Relaxed point defects in CaYTiAlO6 (P-1)

Each is one defect in a periodic cell, named by the atoms that it adds and removes. Nearby atoms may have rearranged, and its site needn't be the most stable one. Unless it was free, the lattice is the bulk crystal's, which may come from another functional.

One interstitial Cu atom (Al8Ca8CuO48Ti8Y8, charge +1), loosely relaxed in r2SCAN:
81
Lattice="10.5418 0.0502 -0.0003 5.2632 -5.3599 -7.4861 -5.2837 5.3737 -7.4903" pbc="T T T"
Ti 5.186 0.042 -14.938
O 4.819 -0.105 -13.067
O 10.156 -0.081 -13.07
Ca 2.542 0.26 -13.094
Ca 7.859 0.29 -13.04
O 6.742 -1.107 -11.554
O 6.298 1.62 -11.552
O 1.493 -1.144 -11.536
O 1.039 1.571 -11.541
Al 5.248 0.022 -11.235
Al 10.53 0.049 -11.233
Ti 2.625 2.625 -11.217
O 4.203 -1.571 -10.923
O 9.48 -1.518 -10.93
O 3.729 1.124 -10.909
O 9.038 1.195 -10.927
Y 10.467 -2.924 -9.385
Ca 2.658 -0.278 -9.385
Ca 7.935 -0.206 -9.417
O 0.393 0.141 -9.391
O 5.647 0.164 -9.415
Y -0.071 2.431 -9.383
O 2.166 2.89 -9.352
O 7.45 2.868 -9.351
Y 5.25 -2.906 -9.347
O 7.493 -2.595 -9.349
O 12.699 -2.6 -9.325
Y 5.231 2.441 -9.345
O 3.705 1.212 -7.867
O 8.99 1.237 -7.868
O 9.025 -4.151 -7.795
O 4.109 -1.558 -7.843
O 9.421 -1.546 -7.786
O -1.103 3.775 -7.801
O 4.165 3.834 -7.798
O 14.385 -4.057 -7.733
Ti 5.324 -5.354 -7.49
Al 2.62 -2.663 -7.476
Al 7.902 -2.658 -7.489
Ti 0.007 0.01 -7.505
Ti 5.179 0.017 -7.53
Al -2.648 2.728 -7.526
Al 2.619 2.714 -7.495
O 6.706 -1.194 -7.263
O 6.404 -3.754 -7.152
O 11.664 -3.762 -7.192
O 1.485 -1.173 -7.168
O 1.072 1.635 -7.197
O 6.323 1.676 -7.24
O -3.742 4.198 -7.147
O 1.499 4.223 -7.11
Ca 7.809 0.327 -6.061
Ca 2.58 0.274 -5.659
O -2.2 2.562 -5.656
O 3.089 2.626 -5.667
O 3.06 -2.746 -5.648
O 8.354 -2.734 -5.636
Y 5.303 -2.42 -5.636
Y 10.585 -2.349 -5.605
O 4.834 -0.097 -5.643
O 10.105 -0.047 -5.575
Y 0.04 2.966 -5.607
Y 5.314 3.002 -5.624
O 6.653 -1.15 -4.206
O 1.55 -1.097 -4.107
O 1.08 1.594 -4.091
O 6.286 1.617 -4.081
Ti 2.635 -2.667 -3.755
Cu 8.216 -0.307 -3.76
Al 5.246 0.033 -3.781
Ti 2.649 2.705 -3.763
Ti 7.887 2.715 -3.765
Al 0.143 0.027 -3.735
O 9.637 -1.623 -3.46
O 3.774 1.158 -3.453
O 4.222 -1.565 -3.446
O 9.153 1.237 -3.312
Ca 2.744 -0.212 -1.89
O 5.623 0.145 -1.908
O 0.48 0.15 -1.893
Ca 7.816 -0.058 -1.375

One interstitial Cu atom (Al8Ca8CuO48Ti8Y8, charge +3), loosely relaxed in r2SCAN:
81
Lattice="10.5418 0.0502 -0.0003 5.2632 -5.3599 -7.4861 -5.2837 5.3737 -7.4903" pbc="T T T"
O 4.889 -0.065 -13.067
O 10.111 0.016 -13.079
Ca 2.582 0.213 -13.131
Ca 7.734 0.21 -13.105
O 1.462 -1.094 -11.541
O 6.735 -1.126 -11.532
O 1.06 1.61 -11.536
O 6.256 1.614 -11.447
Ti 2.621 -2.596 -11.19
Al 5.258 0.013 -11.216
Al 10.531 0.039 -11.201
Ti 7.808 2.772 -11.185
Ti 2.676 2.603 -11.063
O 9.054 1.244 -11.015
O 4.204 -1.524 -10.866
O 9.475 -1.521 -10.944
O 3.76 1.123 -10.888
Y 5.229 -2.921 -9.361
Y 10.479 -2.937 -9.404
O 7.501 -2.657 -9.382
Ca 8.02 -0.194 -9.398
O 5.683 0.131 -9.36
O 0.33 0.181 -9.392
Y -0.09 2.46 -9.366
O 12.71 -2.526 -9.336
Ca 2.613 -0.205 -9.292
Y 5.247 2.455 -9.329
O 2.201 2.715 -9.277
O 7.442 2.847 -9.317
O 8.989 -4.199 -7.778
O 4.15 -1.586 -7.76
O 9.478 -1.603 -7.836
O 8.996 1.261 -7.777
O -1.12 3.802 -7.836
O 4.152 3.803 -7.802
O 14.305 -4.08 -7.719
O 3.768 1.154 -7.718
Al 7.939 -2.728 -7.597
Ti 5.237 0.006 -7.559
Al 13.089 -2.62 -7.522
Ti 10.521 0.049 -7.493
Al -2.646 2.75 -7.504
Al 2.613 2.708 -7.452
Ti -0.025 5.389 -7.5
O 6.905 -1.163 -7.364
O 11.571 -3.713 -7.267
O 6.357 -3.746 -7.207
O 1.505 -1.133 -7.201
O 1.088 1.608 -7.154
O -3.794 4.207 -7.179
O 1.49 4.207 -7.187
O 6.342 1.661 -7.147
O 2.755 -2.78 -5.653
O 8.241 -2.581 -5.661
O 3.077 2.648 -5.661
Y 4.85 -3.079 -5.635
Y 10.653 -2.364 -5.622
Cu 6.823 -1.391 -5.596
O 5.246 -0.452 -5.567
O 10.123 -0.114 -5.59
Ca 2.561 0.223 -5.614
Ca 8.036 0.692 -5.636
O -2.182 2.796 -5.65
Y 0.063 2.993 -5.623
Y 5.314 3.034 -5.587
O 1.056 1.571 -4.091
O 6.341 1.628 -4.089
O 1.461 -1.116 -4.048
O 6.865 -1.069 -3.841
Al 10.512 0.049 -3.758
Ti 2.623 2.689 -3.787
Al 5.281 -0.015 -3.712
O 3.808 1.115 -3.564
O 4.181 -1.571 -3.462
O 9.049 1.222 -3.458
O 9.493 -1.579 -3.397
Ca 2.694 -0.172 -1.925
O 0.36 0.141 -1.921
O 5.652 0.145 -1.916
Ca 7.976 -0.154 -1.841
Ti 10.565 -0.007 -0.084

One interstitial Cu atom (Al8Ca8CuO48Ti8Y8, charge -1), loosely relaxed in r2SCAN:
81
Lattice="10.5418 0.0502 -0.0003 5.2632 -5.3599 -7.4861 -5.2837 5.3737 -7.4903" pbc="T T T"
O 4.898 -0.089 -13.075
O 10.075 -0.025 -13.063
Ca 7.704 0.238 -13.111
Ca 2.619 0.258 -13.096
O 1.465 -1.099 -11.576
O 6.741 -1.089 -11.537
O 1.039 1.575 -11.543
O 6.258 1.623 -11.465
Ti 2.619 -2.619 -11.21
Al 5.236 0.033 -11.205
Al 10.539 0.028 -11.193
Ti 7.813 2.789 -11.167
O 9.059 1.238 -11.006
O 4.22 -1.535 -10.889
O 9.486 -1.506 -10.918
O 3.739 1.129 -10.907
Y 10.477 -2.934 -9.396
Ca 7.939 -0.172 -9.378
O 5.642 0.145 -9.37
O 0.38 0.182 -9.403
Y 5.131 2.385 -9.359
Y -0.019 2.459 -9.383
Y 5.23 -2.912 -9.338
O 7.468 -2.583 -9.345
O 12.709 -2.519 -9.328
Ca 2.68 -0.187 -9.323
O 2.209 2.771 -9.318
O 7.378 2.838 -9.299
O 8.993 -4.19 -7.864
O -1.114 3.794 -7.858
O 4.172 -1.624 -7.754
O 9.517 -1.588 -7.838
O 3.744 1.194 -7.784
O 9.003 1.261 -7.814
O 4.169 3.801 -7.803
O 14.285 -4.093 -7.704
Al 7.959 -2.668 -7.517
Al 13.104 -2.604 -7.523
Ti -0.008 0.008 -7.51
Al -2.651 2.732 -7.505
Al 2.624 2.708 -7.496
Ti -5.238 5.329 -7.548
O 6.995 -1.024 -7.359
Ti 5.274 -0.009 -7.441
O 11.57 -3.696 -7.253
O 6.385 -3.706 -7.194
O 1.541 -1.112 -7.202
O 1.08 1.644 -7.175
O -3.736 4.238 -7.151
O 1.505 4.222 -7.193
O 6.358 1.695 -7.123
O 8.482 -2.794 -5.692
O -2.141 2.736 -5.663
O 3.067 2.655 -5.659
Y 4.85 -3.145 -5.627
O 2.749 -2.779 -5.646
Y 10.685 -2.333 -5.605
Cu 6.53 -1.364 -5.599
O 10.164 -0.071 -5.589
Ca 2.58 0.269 -5.633
Ca 8.029 0.585 -5.631
Y 0.08 3.009 -5.621
Y 5.295 3.02 -5.611
O 4.848 -0.11 -5.545
O 1.038 1.607 -4.075
O 6.295 1.662 -4.074
O 1.506 -1.056 -4.034
Ti 7.926 -2.651 -3.775
O 6.883 -0.947 -3.836
Al -0.008 0.021 -3.744
Al 5.25 0.028 -3.726
Ti 2.626 2.709 -3.74
O 4.205 -1.559 -3.41
O 9.541 -1.54 -3.435
O 3.772 1.165 -3.427
O 9.047 1.209 -3.439
Ca 2.673 -0.21 -1.897
Ca 7.972 -0.199 -1.857
O 0.383 0.178 -1.928
O 5.668 0.178 -1.908
Ti 5.245 0.029 -0.036

One interstitial Cu atom (Al8Ca8CuO48Ti8Y8, charge +2, atomic moments summing to 1 μB), loosely relaxed in r2SCAN:
81
Lattice="10.5418 0.0502 -0.0003 5.2632 -5.3599 -7.4861 -5.2837 5.3737 -7.4903" pbc="T T T"
Ti 0.054 0.013 -14.953
O 4.848 -0.11 -13.067
O 10.139 -0.108 -13.068
Ca 2.576 0.266 -13.126
Ca 7.852 0.306 -13.047
O 1.483 -1.161 -11.573
O 1.037 1.562 -11.563
O 6.283 1.629 -11.561
O 6.767 -1.11 -11.536
Ti 2.662 -2.583 -11.266
Al 5.276 0.046 -11.238
Al 10.515 0.041 -11.244
Ti 2.588 2.616 -11.215
O 4.214 -1.529 -10.918
O 9.507 -1.539 -10.919
O 3.765 1.192 -10.907
O 9.025 1.198 -10.945
O 12.714 -2.561 -9.358
Ca 2.673 -0.232 -9.354
Ca 7.94 -0.218 -9.434
O 0.401 0.147 -9.415
O 5.653 0.193 -9.414
Y -0.085 2.439 -9.393
Y 5.217 2.486 -9.359
Y 5.268 -2.915 -9.323
Y 10.485 -2.933 -9.343
O 7.503 -2.623 -9.341
O 2.156 2.825 -9.33
O 7.436 2.873 -9.349
O 3.724 1.203 -7.852
O 9.01 1.251 -7.907
O 9.039 -4.165 -7.79
O 4.126 -1.569 -7.839
O 9.419 -1.542 -7.781
O -1.099 3.784 -7.816
O 4.187 3.781 -7.756
O 14.374 -4.071 -7.714
Al 2.622 -2.669 -7.501
Al 7.911 -2.666 -7.489
Ti 0.04 0.017 -7.525
Ti 5.196 0.024 -7.529
Al -2.636 2.734 -7.529
Al 2.623 2.666 -7.467
Ti -0.054 5.382 -7.469
O 6.702 -1.214 -7.275
O 6.408 -3.767 -7.152
O 11.657 -3.744 -7.21
O 1.494 -1.17 -7.201
O 1.086 1.615 -7.181
O 6.341 1.668 -7.24
O -3.738 4.194 -7.142
O 1.518 4.199 -7.088
Ca 7.9 0.28 -6.175
Y 5.266 -2.423 -5.668
O -2.167 2.575 -5.665
O 3.03 -2.713 -5.649
O 8.362 -2.729 -5.632
Y 10.59 -2.351 -5.646
O 4.835 -0.103 -5.633
O 10.119 -0.039 -5.602
Ca 2.564 0.213 -5.617
O 3.092 2.577 -5.646
Y 0.075 2.958 -5.602
Y 5.311 2.959 -5.636
O 6.635 -1.207 -4.163
O 1.423 -1.154 -4.08
O 6.486 1.431 -4.102
O 1.1 1.57 -4.062
Al 5.21 -0.013 -3.769
Cu 7.91 0.03 -3.754
Ti 2.662 2.701 -3.757
Ti 13.15 -2.627 -3.747
Al 0.063 0.036 -3.737
O 4.171 -1.546 -3.442
O 9.335 -1.366 -3.408
O 3.852 1.18 -3.427
O 9.177 1.274 -3.34
Ca 2.709 -0.188 -1.891
O 0.437 0.126 -1.872
O 5.693 0.115 -1.904
Ca 7.909 -0.199 -1.33
